Relaxed structures from a DFT study of an ordered monolayer of the phosphonic acid C6H6F9O3P (R-PO(OH)2 → RPO3H* + ½ H2, R = 1H,1H,2H,2H-perfluorohexyl) on bare W(110)

They can include metastable forms, forms that only their symmetry keeps from distorting, and reference structures, such as a clean host or a free molecule. Many lattices were held, and may come from another functional. Learned potentials proposed many of the starting structures, and made any amorphous part.

A slab (6 C, 9 F, 5 H, 3 O, 1 P and 16 W atoms), relaxed in rev-vdW-DF2 with the first 8 atoms held:
40
Lattice="-5.4756 0 0 -0.9126 -5.1624 0 0 0 36" pbc="T T F"
W -5.476 -3.872 1
W -2.738 -3.872 1
W -3.65 -1.291 1
W -0.913 -1.291 1
W -4.563 -2.581 3.235
W -1.825 -2.581 3.235
W -2.738 0 3.235
W 0 0 3.235
W -5.468 -3.878 5.491
W -2.738 -3.873 5.493
W -3.663 -1.281 5.481
W -0.908 -1.297 5.487
W -1.83 -2.576 7.598
W -6.382 -5.144 7.744
W -4.577 -2.574 7.738
W -2.716 -0.027 7.664
O -4.667 -2.748 9.901
O -6.243 -4.877 9.97
O -3.709 -5.146 10.058
H -2.788 -4.805 10.224
P -4.968 -4.152 10.422
C -4.955 -4.052 12.221
H -0.976 -2.439 12.165
H -4.038 -3.501 12.491
H -4.879 -5.067 12.642
H -1.583 -4.003 12.789
C -0.717 -3.323 12.772
C -5.908 -2.854 14.19
F -4.98 -1.822 14.155
F -2.177 -1.261 14.262
F -5.357 -3.879 14.919
F -2.614 -3.341 14.939
C -1.679 -2.339 14.961
C -1.447 -1.912 16.447
F -0.548 -0.884 16.467
F -3.254 -0.346 16.639
F -0.944 -2.975 17.138
C -2.709 -1.431 17.228
F -3.63 -2.416 17.297
F -2.335 -1.099 18.483

A slab (6 C, 9 F, 5 H, 3 O, 1 P and 16 W atoms), relaxed in rev-vdW-DF2 with the first 8 atoms held:
40
Lattice="5.4756 0 0 -1.8252 5.1624 0 0 0 36" pbc="T T F"
W 0.913 1.291 1
W 3.65 1.291 1
W 0 3.872 1
W 2.738 3.872 1
W 0 0 3.235
W 2.738 0 3.235
W -0.913 2.581 3.235
W 1.825 2.581 3.235
W 0.914 1.288 5.498
W 3.641 1.299 5.468
W 0.009 3.867 5.486
W 2.738 3.874 5.5
W 5.455 0.015 7.598
W -0.907 2.596 7.725
W 1.841 2.553 7.68
W 0.909 5.154 7.74
O 0.789 4.979 9.923
O 1.733 2.572 10.025
O -0.79 2.852 9.953
H 2.66 2.853 10.26
P 0.485 3.57 10.417
H -1.225 5.01 12.142
C 0.45 3.572 12.221
H 0.011 2.603 12.512
H 1.477 3.599 12.617
C -0.374 4.742 12.791
H 2.082 0.475 12.895
F 3.525 3.421 13.973
C -0.931 4.35 14.149
F 4.758 0.905 14.234
F 0.045 3.75 14.907
C 0.319 0.372 14.972
F 1.307 1.312 15.083
F 2.408 4.317 16.293
C 5.264 0.042 16.404
F 3.727 1.872 16.583
F -1.027 4.647 17.134
C 4.739 1.255 17.233
F 0.254 2.14 17.472
F 4.273 0.795 18.415

A slab (6 C, 9 F, 5 H, 3 O, 1 P and 16 W atoms), relaxed in rev-vdW-DF2 with the first 8 atoms held:
40
Lattice="-5.4756 0 0 -0.9126 -5.1624 0 0 0 36" pbc="T T F"
W -5.476 -3.872 1
W -2.738 -3.872 1
W -3.65 -1.291 1
W -0.913 -1.291 1
W -4.563 -2.581 3.235
W -1.825 -2.581 3.235
W -2.738 0 3.235
W 0 0 3.235
W -5.469 -3.877 5.49
W -2.738 -3.875 5.491
W -3.665 -1.279 5.486
W -0.91 -1.299 5.484
W -1.828 -2.574 7.596
W -4.575 -2.573 7.734
W -2.717 -0.025 7.662
W -0.92 -5.138 7.754
O -0.865 -4.797 9.902
O -4.582 -2.808 9.927
H -3.229 -1.007 10.065
O -2.91 -0.063 10.102
P -5.043 -4.181 10.428
H -1.064 -2.417 12.13
C -5.113 -4.093 12.223
H -4.182 -3.595 12.544
H -5.1 -5.114 12.636
H -1.761 -3.965 12.686
C -0.868 -3.322 12.73
C -0.617 -2.887 14.165
F -5.155 -1.863 14.172
F -2.371 -1.304 14.221
F -5.567 -3.932 14.886
F -2.802 -3.388 14.891
C -1.874 -2.38 14.923
C -1.655 -1.953 16.411
F -0.77 -0.913 16.439
F -3.472 -0.4 16.597
F -1.143 -3.01 17.104
F -3.843 -2.475 17.242
C -2.927 -1.485 17.184
F -2.565 -1.158 18.445

A slab (6 C, 9 F, 5 H, 3 O, 1 P and 20 W atoms), relaxed in rev-vdW-DF2 with the first 10 atoms held:
44
Lattice="-6.3882 2.5812 0 -0.9126 -5.1624 0 0 0 36" pbc="T T F"
W -2.738 -3.872 1
W -6.388 -1.291 1
W -3.65 -1.291 1
W -0.913 -1.291 1
W -4.563 1.291 1
W -4.563 -2.581 3.235
W -1.825 -2.581 3.235
W -5.476 0 3.235
W -2.738 0 3.235
W 0 0 3.235
W -2.727 -3.887 5.481
W -6.4 -1.275 5.492
W -3.645 -1.3 5.483
W -0.907 -1.298 5.499
W -4.573 1.302 5.483
W -4.56 -2.589 7.62
W -2.747 0.017 7.618
W -5.441 -0.022 7.678
W -0.005 0.002 7.739
W -1.845 -2.559 7.757
O -1.765 -2.252 9.905
O -0.052 -0.226 9.932
H -5.911 -1.002 10.113
O -5.628 -0.047 10.094
P -0.485 -1.607 10.433
C -0.499 -1.56 12.233
H -1.982 0.08 12.206
F -3.565 -1.964 12.358
H -5.898 1.414 12.512
H -0.536 -2.597 12.596
C -1.593 -0.697 12.886
C -2.772 -1.513 13.391
F -4.065 0.438 13.702
H -1.167 -0.177 13.757
F -5.775 -1.721 13.92
F -2.34 -2.639 14.077
C -3.662 -0.691 14.373
C -4.93 -1.391 14.952
F -2.886 -0.31 15.437
F -6.134 0.646 15.437
F -4.564 -2.533 15.6
C -5.763 -0.542 15.972
F -6.88 -1.236 16.29
F -5.06 -0.312 17.097

A slab (6 C, 9 F, 5 H, 3 O, 1 P and 20 W atoms), relaxed in rev-vdW-DF2 with the first 10 atoms held:
44
Lattice="-6.3882 2.5812 0 -0.9126 -5.1624 0 0 0 36" pbc="T T F"
W -2.738 -3.872 1
W -6.388 -1.291 1
W -3.65 -1.291 1
W -0.913 -1.291 1
W -4.563 1.291 1
W -4.563 -2.581 3.235
W -1.825 -2.581 3.235
W -5.476 0 3.235
W -2.738 0 3.235
W 0 0 3.235
W -2.748 -3.864 5.498
W -6.386 -1.291 5.489
W -3.642 -1.299 5.496
W -0.928 -1.302 5.485
W -4.546 1.301 5.486
W -5.435 -0.019 7.604
W -0.038 0.013 7.596
W -2.739 0.006 7.689
W -4.533 -2.62 7.758
W -1.858 -2.535 7.752
O -6.008 -2.519 9.521
O -6.743 -0.045 9.48
H -2.145 -4.633 10.438
P -6.524 -1.314 10.355
H -4.568 -0.308 11.031
O -1.464 -4.317 11.101
C -5.358 -0.817 11.617
H -4.369 -2.755 11.854
H -5.862 -0.053 12.232
F -2.602 -0.939 12.354
C -4.752 -1.931 12.478
H -5.485 -2.34 13.191
C -3.576 -1.349 13.248
F -2.57 -3.468 13.582
F -3.972 -0.225 13.953
F -0.698 -1.44 14.091
C -2.919 -2.331 14.262
C -1.649 -1.809 15.01
F -3.865 -2.655 15.199
F -6.875 -1.32 15.273
F -1.985 -0.719 15.755
C -0.957 -2.835 15.967
F -6.298 0.359 16.563
F -1.807 -3.271 16.917

A slab (6 C, 9 F, 5 H, 3 O, 1 P and 20 W atoms), relaxed in rev-vdW-DF2 with the first 10 atoms held:
44
Lattice="-6.3882 2.5812 0 -0.9126 -5.1624 0 0 0 36" pbc="T T F"
W -2.738 -3.872 1
W -6.388 -1.291 1
W -3.65 -1.291 1
W -0.913 -1.291 1
W -4.563 1.291 1
W -4.563 -2.581 3.235
W -1.825 -2.581 3.235
W -5.476 0 3.235
W -2.738 0 3.235
W 0 0 3.235
W -2.748 -3.859 5.486
W -6.378 -1.303 5.48
W -3.661 -1.275 5.488
W -0.905 -1.301 5.483
W -4.558 1.286 5.496
W -0.923 -5.146 7.622
W -1.812 -2.591 7.634
W -4.574 -2.567 7.736
W -2.702 -0.026 7.666
W -5.485 0.029 7.768
O -4.704 -2.717 9.889
O -5.268 0.248 9.885
H -1.911 0.626 10.009
O -2.765 0.106 10.102
P -4.076 1.04 10.421
C -4.291 1.124 12.221
F -2.265 -3.611 12.361
H -5.3 0.723 12.395
H -5.227 -2.973 12.498
H -2.944 -0.574 12.583
C -3.293 0.341 13.087
C -2.996 -3.997 13.473
F -0.708 -0.73 13.757
F -6.363 -1.126 13.905
H -3.781 0.033 14.024
F -3.379 -2.828 14.107
C -1.132 0.389 14.433
C -0.782 -4.031 14.967
F -1.863 -0.01 15.522
F -5.031 1.696 15.483
F -1.156 -2.885 15.603
C -6.296 -2.258 15.985
F -5.169 -1.55 16.233
F -6.953 -2.446 17.144

A slab (6 C, 9 F, 5 H, 3 O, 1 P and 24 W atoms), relaxed in rev-vdW-DF2 with the first 12 atoms held:
48
Lattice="-8.2133 0 0 -0.9126 -5.1624 0 0 0 36" pbc="T T F"
W -8.213 -3.872 1
W -5.476 -3.872 1
W -2.738 -3.872 1
W -6.388 -1.291 1
W -3.65 -1.291 1
W -0.913 -1.291 1
W -7.301 -2.581 3.235
W -4.563 -2.581 3.235
W -1.825 -2.581 3.235
W -5.476 0 3.235
W -2.738 0 3.235
W 0 0 3.235
W -8.201 -3.89 5.493
W -5.485 -3.856 5.487
W -2.733 -3.874 5.479
W -6.393 -1.285 5.499
W -3.662 -1.275 5.483
W -0.903 -1.303 5.486
W -3.646 -5.158 7.646
W -4.535 -2.59 7.631
W -1.844 -2.574 7.631
W -0.945 -5.144 7.683
W -7.296 -2.588 7.74
W -5.461 -0.021 7.762
O -7.263 -2.361 9.897
O -5.522 -0.363 9.912
O -8.94 -5.111 10.113
H -8.629 -4.167 10.145
P -6.81 -1 10.432
F -1.362 -1.825 11.571
C -6.639 -1.19 12.226
H -6.096 -2.14 12.324
F -8.376 -3.44 12.498
F -3.747 -2.039 12.502
H -5.963 -0.392 12.569
F -2.985 -4.116 12.684
C -0.73 -2.192 12.734
C -7.879 -1.197 13.127
H -0.141 -0.212 13.154
C -3.187 -2.943 13.355
C -1.814 -2.396 13.847
F -5.304 -3.863 13.937
H -7.562 -1.436 14.157
C -4.248 -3.202 14.482
F -2.058 -1.197 14.466
F -1.296 -3.25 14.788
F -4.699 -2.026 14.98
F -3.761 -3.941 15.495

A slab (6 C, 9 F, 5 H, 3 O, 1 P and 24 W atoms), relaxed in rev-vdW-DF2 with the first 12 atoms held:
48
Lattice="5.4756 0 0 -2.7378 7.7436 0 0 0 36" pbc="T T F"
W 0.913 1.291 1
W 3.65 1.291 1
W 0 3.872 1
W 2.738 3.872 1
W -0.913 6.453 1
W 1.825 6.453 1
W 0 0 3.235
W 2.738 0 3.235
W -0.913 2.581 3.235
W 1.825 2.581 3.235
W -1.825 5.162 3.235
W 0.913 5.162 3.235
W 0.929 1.282 5.489
W 3.659 1.299 5.475
W -0.016 3.877 5.491
W 2.723 3.874 5.483
W -0.904 6.448 5.501
W 1.825 6.455 5.504
W -0.008 0.027 7.615
W 1.821 2.567 7.637
W 4.561 2.578 7.637
W 0.934 5.123 7.685
W 2.74 0.004 7.762
W 3.643 5.176 7.751
O -0.136 7.554 9.898
O -1.688 5.411 9.979
O 0.828 5.174 10.054
H 1.753 5.48 10.264
P -0.434 6.16 10.443
H 3.875 0.044 12.088
F 1.516 1.331 12.162
C -0.449 6.261 12.249
H -0.099 5.291 12.633
H -1.503 6.349 12.556
C 0.396 7.422 12.816
F 4.078 2.359 12.936
F 2.169 4.068 12.902
C 2.259 0.849 13.218
H 0.935 7.103 13.72
C 3.068 2.044 13.804
C 2.245 3.351 14.069
F 1.353 0.438 14.188
F 0.979 3.044 14.468
F -1.328 4.556 14.911
F 3.634 1.634 14.986
F 2.163 5.476 15.127
C 2.842 4.299 15.159
F 2.717 3.771 16.388

A slab (6 C, 9 F, 5 H, 3 O, 1 P and 24 W atoms), relaxed in rev-vdW-DF2 with the first 12 atoms held:
48
Lattice="-8.2133 0 0 -0.9126 -5.1624 0 0 0 36" pbc="T T F"
W -8.213 -3.872 1
W -5.476 -3.872 1
W -2.738 -3.872 1
W -6.388 -1.291 1
W -3.65 -1.291 1
W -0.913 -1.291 1
W -7.301 -2.581 3.235
W -4.563 -2.581 3.235
W -1.825 -2.581 3.235
W -5.476 0 3.235
W -2.738 0 3.235
W 0 0 3.235
W -8.209 -3.877 5.5
W -5.485 -3.858 5.487
W -2.724 -3.887 5.485
W -6.401 -1.274 5.489
W -3.655 -1.291 5.476
W -0.903 -1.304 5.486
W -4.541 -2.59 7.64
W -1.854 -2.573 7.635
W -2.735 -0.005 7.649
W -7.311 -2.563 7.74
W -5.444 -0.021 7.668
W -0.921 -5.137 7.779
O -8.94 -4.888 9.911
O -7.394 -2.733 9.883
O -6.452 -5.118 10.036
H -5.547 -4.702 10.093
P -7.711 -4.134 10.41
C -7.819 -3.995 12.208
H -6.136 -2.579 12.198
F -5.097 -5.051 12.416
H -8.74 -3.41 12.367
H -8.007 -4.992 12.637
C -6.634 -3.279 12.89
F -3.833 -2.697 13.231
C -5.607 -4.256 13.428
F -2.676 -5.135 13.567
H -6.995 -2.691 13.749
C -4.394 -3.571 14.128
F -6.201 -5.111 14.339
C -3.26 -4.517 14.639
F -1.513 -2.855 14.687
F -4.869 -2.854 15.195
C -2.106 -3.821 15.435
F -2.88 -0.302 15.463
F -1.171 -4.756 15.732
F -2.551 -3.273 16.58

A slab (6 C, 9 F, 5 H, 3 O, 1 P and 24 W atoms), relaxed in rev-vdW-DF2 with the first 12 atoms held:
48
Lattice="0 7.7436 0 -5.4756 0 0 0 0 36" pbc="T T F"
W -4.563 1.291 1
W -1.825 1.291 1
W -2.738 3.872 1
W 0 3.872 1
W -3.65 6.453 1
W -0.913 6.453 1
W -2.738 0 3.235
W 0 0 3.235
W -3.65 2.581 3.235
W -0.913 2.581 3.235
W -4.563 5.162 3.235
W -1.825 5.162 3.235
W -4.581 1.298 5.49
W -1.83 1.283 5.475
W -2.738 3.87 5.501
W -0.011 3.871 5.502
W -3.636 6.453 5.479
W -0.894 6.45 5.489
W -5.471 0.007 7.633
W -2.737 0.018 7.642
W -3.648 2.562 7.61
W -1.834 5.189 7.667
W -0.905 2.563 7.791
W -4.569 5.156 7.753
O -0.782 2.794 9.955
O -4.717 4.942 9.971
O -1.765 5.178 9.971
H -2.684 4.922 10.254
P -0.512 4.215 10.434
H -5.341 6.34 12.128
C -0.556 4.254 12.24
F -2.554 6.475 12.252
H -5.227 3.58 12.577
H -1.498 3.786 12.569
C -0.361 5.664 12.842
F -3.097 1.378 12.967
F -0.594 0.693 13.168
C -1.657 6.306 13.294
H -5.189 5.606 13.731
C -1.448 7.706 13.952
C -2.735 0.816 14.159
F -2.297 5.499 14.221
F -3.744 0.01 14.598
F -1.444 2.67 14.983
F -3.639 2.819 15.067
C -2.587 1.974 15.201
F -0.867 7.513 15.179
F -2.578 1.5 16.46
